Relaxed structures: P-3m1 BaMg2Sb2(0001) on R-3m YOF(0001)

4 cells of BaMg2Sb2(0001) on 7 of YOF(0001), with [2-1-10] along [41-50]; the film is strained by +4.9% and +4.9% in the plane and −3.1% along its normal. The learned potential PET-MAD placed the film on the substrate, for up to three pairs of terminations. DFT then relaxed up to 6 Å on each side of the interface, with the rest of the substrate held and the rest of the film rigid, and the same atoms of each slab alone.

The strained slab of P-3m1 BaMg2Sb2(0001) alone (12 Ba, 24 Mg and 24 Sb atoms), relaxed in r2SCAN+rVV10:
60
Lattice="-1.893 9.8364 0 -7.5721 -6.5576 0 0 0 34.56" pbc="T T F"
Mg -6.144 -5.122 6.749
Mg -2.358 -1.843 6.749
Mg -7.091 -0.204 6.749
Mg -3.305 3.075 6.749
Sb -5.196 -2.391 7.178
Sb -1.41 0.887 7.178
Sb -6.143 2.527 7.178
Sb -2.357 5.806 7.178
Ba -8.033 -2.938 9.399
Ba -4.247 0.34 9.399
Ba -8.979 1.98 9.399
Ba -5.194 5.259 9.399
Sb -6.137 -5.121 11.484
Sb -2.351 -1.843 11.484
Sb -7.084 -0.203 11.484
Sb -3.298 3.076 11.484
Mg -5.19 -2.39 12.311
Mg -1.403 0.889 12.311
Mg -6.136 2.528 12.311
Mg -2.35 5.807 12.311
Mg -6.135 -5.122 14.352
Mg -2.349 -1.843 14.352
Mg -7.082 -0.204 14.352
Mg -3.296 3.075 14.352
Sb -5.192 -2.389 15.18
Sb -1.406 0.89 15.18
Sb -6.138 2.529 15.18
Sb -2.352 5.808 15.18
Ba -8.03 -2.937 17.283
Ba -4.244 0.342 17.283
Ba -8.977 1.981 17.283
Ba -5.191 5.26 17.283
Sb -6.137 -5.121 19.383
Sb -2.351 -1.843 19.383
Sb -7.084 -0.203 19.383
Sb -3.298 3.076 19.383
Mg -5.19 -2.39 20.21
Mg -1.403 0.889 20.21
Mg -6.136 2.528 20.21
Mg -2.35 5.807 20.21
Mg -6.135 -5.122 22.251
Mg -2.349 -1.843 22.251
Mg -7.082 -0.204 22.251
Mg -3.296 3.075 22.251
Sb -5.192 -2.389 23.079
Sb -1.406 0.89 23.079
Sb -6.138 2.529 23.079
Sb -2.352 5.808 23.079
Ba -8.027 -2.934 25.164
Ba -4.242 0.344 25.164
Ba -8.974 1.984 25.164
Ba -5.188 5.263 25.164
Sb -6.138 -5.123 27.384
Sb -2.352 -1.844 27.384
Sb -7.084 -0.205 27.384
Sb -3.298 3.074 27.384
Mg -5.194 -2.387 27.811
Mg -1.408 0.892 27.811
Mg -6.14 2.531 27.811
Mg -2.354 5.81 27.811
